Relaxed structures from a DFT study of interstitial H at the Ga core of the 30° Shockley partial in GaAs (F-43m)

They can include metastable forms and reference structures, such as a clean host or a free molecule. Learned potentials proposed many of the starting structures, and made any amorphous part.

The defect in the perfect supercell (As288Ga288H, charge +1), relaxed in r2SCAN:
577
Lattice="20.8284 -19.6372 0 20.8284 19.6372 0 0 0 16.0337" pbc="T T T"
As 20.833 -17.179 0
Ga 23.148 -16.363 0
As 16.2 -13.911 0
As 23.144 -13.909 0
Ga 18.515 -13.092 0
Ga 25.457 -13.093 0.001
As 11.572 -10.639 -0.001
As 18.514 -10.638 0
As 25.454 -10.638 0
Ga 13.886 -9.82 0
Ga 20.827 -9.819 0
Ga 27.765 -9.822 0.005
As 13.886 -7.366 0
As 20.826 -7.364 0
As 27.761 -7.367 0.001
Ga 9.26 -6.547 0
Ga 16.199 -6.547 0
Ga 23.138 -6.545 0
Ga 30.065 -6.543 0.036
As 9.259 -4.093 0
As 16.199 -4.093 0
As 23.137 -4.091 0
As 30.048 -4.095 0.01
As 37.058 -4.095 0.026
Ga 4.636 -3.272 0
Ga 11.573 -3.275 0
Ga 18.511 -3.274 0
Ga 25.447 -3.268 0.002
As 4.633 -0.817 0
As 11.572 -0.82 0
As 18.512 -0.819 0
As 25.451 -0.816 0
As 32.382 -0.808 0.028
As 39.353 -0.811 0.001
Ga 0.012 0.005 0.002
Ga 6.947 -0.001 0
Ga 13.886 -0.003 0
Ga 20.825 0 0
Ga 27.763 0.005 0.003
Ga 34.717 -0.01 0.002
As 6.945 2.454 0
As 13.886 2.452 0
As 20.827 2.455 0
As 27.768 2.457 0
Ga 9.259 3.268 0
Ga 16.2 3.268 -0.001
Ga 23.141 3.274 0
Ga 37.029 3.273 0.001
As 9.257 5.725 0.001
As 16.202 5.725 0
As 23.143 5.728 0
Ga 11.571 6.535 0
Ga 18.517 6.541 0
Ga 25.457 6.547 -0.001
Ga 32.4 6.544 -0.001
As 11.569 8.997 0.004
As 18.52 8.997 0.001
As 25.458 9.001 0
Ga 13.89 9.786 0.007
Ga 20.835 9.818 0
Ga 27.773 9.819 -0.001
As 13.913 12.274 0.045
As 20.836 12.273 0.002
As 27.773 12.273 0
Ga 23.152 13.093 0.001
As 23.15 15.547 0.001
Ga 18.545 16.374 0.006
Ga 32.334 -3.262 0.107
Ga 19.675 -16.362 2.004
As 19.672 -13.909 2.004
As 26.614 -13.911 2.005
Ga 15.044 -13.091 2.004
Ga 21.986 -13.091 2.004
As 15.043 -10.637 2.004
As 21.984 -10.637 2.004
As 28.924 -10.641 2.006
Ga 10.415 -9.82 2.003
Ga 17.357 -9.819 2.004
Ga 24.297 -9.819 2.005
As 10.416 -7.366 2.004
As 17.356 -7.365 2.004
As 24.295 -7.364 2.004
As 31.233 -7.373 2.018
Ga 12.73 -6.547 2.004
Ga 19.669 -6.546 2.004
Ga 26.605 -6.543 2.009
Ga 33.532 -6.543 2.036
As 5.79 -4.091 2.004
As 12.729 -4.093 2.004
As 19.668 -4.091 2.004
As 26.599 -4.089 2.008
As 33.566 -4.095 2.037
Ga 8.104 -3.274 2.004
Ga 15.042 -3.275 2.004
Ga 21.98 -3.271 2.004
Ga 28.904 -3.263 2.022
Ga 35.88 -3.261 2.016
As 1.164 -0.816 2.006
As 8.102 -0.819 2.004
As 15.043 -0.82 2.004
As 21.982 -0.817 2.004
As 28.921 -0.811 2.008
As 35.876 -0.814 2.008
Ga 3.479 0.001 2.005
Ga 10.416 -0.003 2.004
Ga 17.355 -0.002 2.004
Ga 24.294 0.003 2.005
Ga 31.228 0.027 2.022
Ga 38.194 0.004 2.006
As 3.475 2.455 2.005
As 10.415 2.453 2.004
As 17.357 2.454 2.004
As 24.298 2.456 2.004
As 31.238 2.472 2.01
As 38.188 2.456 2.005
Ga 5.788 3.271 2.005
Ga 12.729 3.268 2.004
Ga 19.671 3.271 2.004
Ga 26.611 3.276 2.004
Ga 33.558 3.273 2.004
As 12.729 5.725 2.005
As 19.673 5.726 2.005
As 26.613 5.729 2.003
As 33.558 5.726 2.003
Ga 8.098 6.54 2.006
Ga 15.043 6.537 2.004
Ga 21.987 6.546 2.004
Ga 28.928 6.547 2.003
As 15.05 8.996 2.013
As 21.988 9 2.004
As 28.929 9 2.003
Ga 10.408 9.807 2.012
Ga 17.366 9.814 2.005
Ga 24.303 9.819 2.004
As 17.365 12.27 2.011
As 24.304 12.274 2.005
Ga 19.682 13.094 2.005
Ga 26.619 13.092 2.004
As 19.685 15.548 2.011
Ga 22 16.368 2.007
As 20.831 -17.181 4.008
Ga 23.146 -16.364 4.008
As 16.201 -13.909 4.008
As 23.143 -13.91 4.008
Ga 18.515 -13.091 4.008
Ga 25.456 -13.093 4.009
As 11.573 -10.638 4.008
As 18.514 -10.637 4.008
As 25.454 -10.638 4.009
Ga 13.886 -9.819 4.008
Ga 20.827 -9.819 4.008
Ga 27.766 -9.82 4.011
As 13.886 -7.365 4.008
As 20.825 -7.364 4.008
As 27.764 -7.365 4.01
Ga 9.26 -6.547 4.008
Ga 16.199 -6.547 4.008
Ga 23.137 -6.545 4.009
Ga 30.072 -6.542 4.019
As 9.26 -4.093 4.008
As 16.198 -4.092 4.008
As 23.135 -4.09 4.009
As 30.078 -4.088 4.012
As 37.035 -4.09 4.013
Ga 4.636 -3.272 4.009
Ga 11.574 -3.275 4.008
Ga 18.511 -3.273 4.008
Ga 25.444 -3.268 4.012
Ga 32.388 -3.262 4.026
As 4.633 -0.818 4.009
As 11.573 -0.82 4.008
As 18.512 -0.818 4.008
As 25.45 -0.815 4.01
As 32.397 -0.81 4.011
As 39.348 -0.816 4.01
Ga 0.007 0.003 4.009
Ga 6.947 -0.002 4.009
Ga 13.886 -0.003 4.008
Ga 20.825 0.001 4.008
Ga 27.761 0.007 4.011
Ga 34.713 0.005 4.012
As 6.944 2.453 4.009
As 13.886 2.453 4.008
As 20.827 2.455 4.008
As 27.767 2.46 4.009
As 34.715 2.457 4.009
Ga 9.258 3.269 4.009
Ga 16.2 3.269 4.008
Ga 23.14 3.274 4.008
Ga 30.079 3.285 4.013
Ga 37.03 3.275 4.009
As 9.257 5.725 4.009
As 16.201 5.726 4.009
As 23.143 5.729 4.008
As 30.084 5.735 4.01
Ga 11.57 6.539 4.01
Ga 18.516 6.543 4.008
Ga 25.457 6.548 4.008
Ga 32.4 6.546 4.008
As 11.571 8.995 4.011
As 18.518 8.998 4.01
As 25.458 9.001 4.008
Ga 13.882 9.813 4.013
Ga 20.833 9.818 4.008
Ga 27.773 9.82 4.007
As 13.89 12.269 4.014
As 20.833 12.273 4.01
As 27.774 12.274 4.008
Ga 16.204 13.095 4.011
Ga 23.149 13.092 4.009
As 23.15 15.546 4.01
Ga 18.523 16.369 4.011
Ga 19.675 -16.363 6.012
As 19.672 -13.909 6.012
As 26.614 -13.911 6.012
Ga 15.044 -13.091 6.012
Ga 21.986 -13.091 6.012
As 15.043 -10.637 6.012
As 21.984 -10.637 6.012
As 28.925 -10.639 6.012
Ga 10.416 -9.819 6.012
Ga 17.357 -9.819 6.012
Ga 24.296 -9.819 6.012
As 10.416 -7.365 6.012
As 17.356 -7.365 6.012
As 24.294 -7.364 6.012
As 31.24 -7.366 6.012
Ga 12.73 -6.547 6.012
Ga 19.668 -6.546 6.012
Ga 26.604 -6.543 6.012
Ga 33.551 -6.543 6.012
As 5.791 -4.092 6.012
As 12.729 -4.092 6.013
As 19.666 -4.091 6.012
As 26.606 -4.089 6.013
As 33.559 -4.089 6.013
Ga 8.105 -3.274 6.012
Ga 15.042 -3.274 6.012
Ga 21.977 -3.271 6.012
Ga 28.916 -3.265 6.013
Ga 35.874 -3.266 6.013
As 1.162 -0.817 6.012
As 8.103 -0.82 6.012
As 15.043 -0.819 6.012
As 21.98 -0.817 6.012
As 28.923 -0.813 6.012
As 35.874 -0.815 6.012
Ga 3.477 0.001 6.012
Ga 10.417 -0.003 6.012
Ga 17.355 -0.001 6.012
Ga 24.292 0.004 6.012
Ga 31.236 0.009 6.012
Ga 38.19 0.004 6.012
As 3.474 2.455 6.012
As 10.415 2.452 6.012
As 17.357 2.454 6.012
As 24.296 2.457 6.012
As 31.24 2.461 6.012
As 38.188 2.457 6.012
Ga 5.788 3.271 6.012
Ga 12.729 3.268 6.012
Ga 19.67 3.272 6.012
Ga 26.609 3.278 6.012
Ga 33.556 3.276 6.012
As 12.729 5.724 6.012
As 19.672 5.727 6.012
As 26.613 5.731 6.012
As 33.557 5.729 6.012
Ga 8.098 6.542 6.012
Ga 15.042 6.54 6.012
Ga 21.986 6.546 6.012
Ga 28.926 6.554 6.012
As 15.046 8.997 6.012
As 21.988 9 6.012
As 28.928 9.005 6.012
Ga 10.408 9.816 6.012
Ga 17.36 9.817 6.012
Ga 24.303 9.819 6.012
As 17.361 12.272 6.012
As 24.303 12.273 6.012
Ga 19.677 13.093 6.012
Ga 26.618 13.091 6.012
As 19.678 15.547 6.013
Ga 21.993 16.367 6.012
As 20.831 -17.181 8.017
Ga 23.146 -16.364 8.016
As 16.201 -13.909 8.017
As 23.143 -13.91 8.017
Ga 18.515 -13.091 8.016
Ga 25.456 -13.093 8.016
As 11.573 -10.638 8.017
As 18.514 -10.637 8.017
As 25.454 -10.638 8.016
Ga 13.886 -9.819 8.017
Ga 20.827 -9.819 8.016
Ga 27.766 -9.82 8.014
As 13.886 -7.365 8.017
As 20.825 -7.364 8.017
As 27.764 -7.365 8.014
Ga 9.26 -6.547 8.017
Ga 16.199 -6.547 8.017
Ga 23.137 -6.545 8.016
Ga 30.072 -6.542 8.006
As 9.26 -4.093 8.017
As 16.198 -4.092 8.017
As 23.135 -4.09 8.015
As 30.078 -4.088 8.013
As 37.035 -4.09 8.013
Ga 4.636 -3.272 8.016
Ga 11.573 -3.275 8.017
Ga 18.511 -3.273 8.017
Ga 25.444 -3.268 8.013
Ga 32.388 -3.262 8
As 4.633 -0.818 8.016
As 11.573 -0.82 8.017
As 18.512 -0.818 8.017
As 25.45 -0.815 8.015
As 32.397 -0.81 8.014
As 39.347 -0.816 8.015
Ga 0.007 0.003 8.016
Ga 6.947 -0.002 8.016
Ga 13.886 -0.003 8.017
Ga 20.824 0.001 8.017
Ga 27.761 0.007 8.013
Ga 34.713 0.005 8.013
As 6.944 2.453 8.016
As 13.886 2.453 8.017
As 20.827 2.455 8.017
As 27.767 2.46 8.015
As 34.715 2.457 8.016
Ga 9.258 3.269 8.016
Ga 16.2 3.269 8.017
Ga 23.14 3.274 8.017
Ga 30.079 3.285 8.011
Ga 37.03 3.275 8.016
As 9.257 5.725 8.016
As 16.201 5.726 8.016
As 23.142 5.729 8.017
As 30.084 5.735 8.015
Ga 11.57 6.539 8.015
Ga 18.516 6.543 8.016
Ga 25.457 6.548 8.017
Ga 32.4 6.546 8.017
As 11.571 8.995 8.013
As 18.518 8.998 8.015
As 25.458 9.001 8.017
Ga 13.882 9.813 8.011
Ga 20.833 9.818 8.016
Ga 27.773 9.82 8.018
As 13.89 12.269 8.01
As 20.833 12.273 8.015
As 27.774 12.274 8.017
Ga 16.204 13.094 8.014
Ga 23.149 13.093 8.016
As 23.15 15.546 8.015
Ga 18.523 16.369 8.015
Ga 19.675 -16.362 10.021
As 19.672 -13.909 10.021
As 26.614 -13.911 10.02
Ga 15.044 -13.091 10.021
Ga 21.986 -13.091 10.021
As 15.043 -10.637 10.021
As 21.984 -10.637 10.021
As 28.924 -10.641 10.018
Ga 10.416 -9.82 10.021
Ga 17.357 -9.819 10.021
Ga 24.297 -9.819 10.02
As 10.416 -7.366 10.021
As 17.356 -7.365 10.021
As 24.295 -7.364 10.02
As 31.233 -7.373 10.007
Ga 12.73 -6.547 10.021
Ga 19.669 -6.546 10.021
Ga 26.605 -6.543 10.016
Ga 33.532 -6.544 9.989
As 5.79 -4.091 10.021
As 12.729 -4.093 10.021
As 19.668 -4.091 10.021
As 26.599 -4.089 10.017
As 33.566 -4.095 9.989
Ga 8.104 -3.274 10.021
Ga 15.042 -3.275 10.021
Ga 21.98 -3.271 10.021
Ga 28.905 -3.263 10.003
Ga 35.88 -3.261 10.009
As 1.164 -0.816 10.019
As 8.102 -0.819 10.021
As 15.043 -0.82 10.021
As 21.982 -0.817 10.021
As 28.921 -0.811 10.016
As 35.876 -0.814 10.016
Ga 3.478 0.001 10.02
Ga 10.416 -0.003 10.021
Ga 17.355 -0.002 10.021
Ga 24.294 0.003 10.02
Ga 31.227 0.028 10.002
Ga 38.194 0.004 10.019
As 3.475 2.455 10.02
As 10.415 2.453 10.02
As 17.357 2.454 10.021
As 24.297 2.457 10.021
As 31.237 2.472 10.014
As 38.188 2.456 10.02
Ga 5.788 3.271 10.02
Ga 12.729 3.267 10.021
Ga 19.671 3.271 10.021
Ga 26.611 3.276 10.02
Ga 33.558 3.273 10.021
As 12.729 5.725 10.02
As 19.673 5.726 10.02
As 26.613 5.729 10.021
As 33.558 5.726 10.022
Ga 8.098 6.54 10.019
Ga 15.043 6.536 10.021
Ga 21.987 6.546 10.021
Ga 28.928 6.547 10.022
As 15.05 8.996 10.011
As 21.988 9 10.02
As 28.929 9.001 10.022
Ga 10.408 9.807 10.013
Ga 17.366 9.814 10.02
Ga 24.303 9.819 10.021
As 17.365 12.27 10.014
As 24.304 12.274 10.02
Ga 19.682 13.094 10.019
Ga 26.619 13.092 10.021
As 19.685 15.548 10.015
Ga 22 16.367 10.018
Ga 32.334 -3.262 11.919
As 20.833 -17.179 12.025
Ga 23.148 -16.363 12.024
As 16.199 -13.911 12.024
As 23.144 -13.909 12.025
Ga 18.515 -13.092 12.025
Ga 25.457 -13.093 12.024
As 11.572 -10.639 12.025
As 18.514 -10.638 12.025
As 25.454 -10.638 12.024
Ga 13.886 -9.82 12.025
Ga 20.827 -9.819 12.025
Ga 27.765 -9.822 12.019
As 13.886 -7.366 12.025
As 20.826 -7.364 12.025
As 27.761 -7.367 12.024
Ga 9.26 -6.547 12.025
Ga 16.199 -6.547 12.025
Ga 23.138 -6.545 12.025
Ga 30.065 -6.543 11.988
As 9.259 -4.093 12.025
As 16.199 -4.093 12.025
As 23.137 -4.091 12.025
As 30.048 -4.095 12.015
As 37.058 -4.096 12
Ga 4.636 -3.272 12.025
Ga 11.573 -3.275 12.025
Ga 18.511 -3.274 12.025
Ga 25.447 -3.268 12.023
As 4.633 -0.817 12.025
As 11.572 -0.82 12.025
As 18.512 -0.819 12.025
As 25.451 -0.816 12.024
As 32.382 -0.807 11.995
As 39.353 -0.811 12.024
Ga 0.012 0.005 12.023
Ga 6.947 -0.001 12.025
Ga 13.886 -0.003 12.025
Ga 20.825 0 12.025
Ga 27.763 0.005 12.022
Ga 34.716 -0.01 12.022
As 34.714 2.446 12.027
As 6.945 2.454 12.025
As 13.886 2.452 12.025
As 20.827 2.455 12.025
As 27.768 2.457 12.025
Ga 9.259 3.268 12.025
Ga 16.2 3.268 12.025
Ga 23.141 3.274 12.025
Ga 30.083 3.274 12.027
Ga 37.029 3.272 12.024
As 9.257 5.725 12.024
As 16.202 5.725 12.024
As 23.143 5.728 12.025
As 30.085 5.727 12.027
Ga 11.571 6.534 12.024
Ga 18.517 6.541 12.024
Ga 25.457 6.547 12.025
Ga 32.4 6.544 12.025
As 11.569 8.997 12.021
As 18.52 8.997 12.023
As 25.458 9.001 12.025
Ga 13.89 9.785 12.017
Ga 20.835 9.818 12.025
Ga 27.773 9.819 12.025
As 13.914 12.273 11.979
As 20.836 12.273 12.023
As 27.773 12.273 12.025
Ga 16.243 13.093 12.029
Ga 23.152 13.093 12.024
As 23.15 15.547 12.024
Ga 18.545 16.374 12.02
Ga 19.683 -16.355 14.029
As 19.675 -13.904 14.029
As 26.614 -13.91 14.029
Ga 15.043 -13.093 14.029
Ga 21.989 -13.088 14.029
As 15.043 -10.639 14.029
As 21.986 -10.635 14.029
As 28.917 -10.64 14.029
Ga 10.415 -9.82 14.029
Ga 17.357 -9.82 14.029
Ga 24.298 -9.818 14.029
As 10.416 -7.366 14.029
As 17.356 -7.366 14.029
As 24.296 -7.364 14.029
As 31.19 -7.363 14.029
Ga 33.557 -6.938 14.028
Ga 12.729 -6.547 14.029
Ga 19.669 -6.546 14.029
Ga 26.606 -6.542 14.029
As 5.79 -4.091 14.029
As 12.729 -4.093 14.029
As 19.668 -4.092 14.029
As 26.604 -4.089 14.029
As 33.557 -3.894 14.032
Ga 8.104 -3.274 14.029
Ga 15.042 -3.275 14.029
Ga 21.98 -3.272 14.029
Ga 28.909 -3.261 14.03
Ga 36 -3.262 14.03
H 33.566 -2.375 14.023
As 1.164 -0.815 14.029
As 8.102 -0.819 14.029
As 15.043 -0.82 14.029
As 21.982 -0.818 14.029
As 28.921 -0.813 14.029
As 35.909 -0.808 14.029
Ga 3.479 0.002 14.029
Ga 10.416 -0.003 14.029
Ga 17.356 -0.002 14.029
Ga 24.294 0.003 14.029
Ga 31.237 -0.009 14.029
Ga 38.213 0.026 14.029
As 31.244 2.447 14.029
As 3.475 2.456 14.029
As 10.415 2.453 14.029
As 17.357 2.453 14.029
As 24.297 2.456 14.029
As 38.196 2.471 14.029
Ga 5.789 3.271 14.029
Ga 12.729 3.266 14.029
Ga 19.671 3.271 14.029
Ga 26.611 3.275 14.029
Ga 33.557 3.27 14.029
As 12.729 5.724 14.029
As 19.673 5.726 14.029
As 26.614 5.729 14.029
As 33.557 5.724 14.029
Ga 8.1 6.537 14.029
Ga 15.044 6.535 14.029
Ga 21.987 6.545 14.029
Ga 28.928 6.548 14.029
As 15.049 8.997 14.029
As 21.989 9 14.029
As 28.929 9.001 14.029
Ga 10.405 9.786 14.029
Ga 17.369 9.807 14.029
Ga 24.304 9.819 14.029
As 17.377 12.264 14.029
As 24.304 12.274 14.029
Ga 19.693 13.095 14.029
Ga 26.619 13.092 14.029
As 19.683 15.548 14.029
Ga 22 16.369 14.029
As 34.714 2.446 16.032
Ga 30.083 3.274 16.031
As 30.085 5.727 16.032
Ga 16.243 13.094 16.03
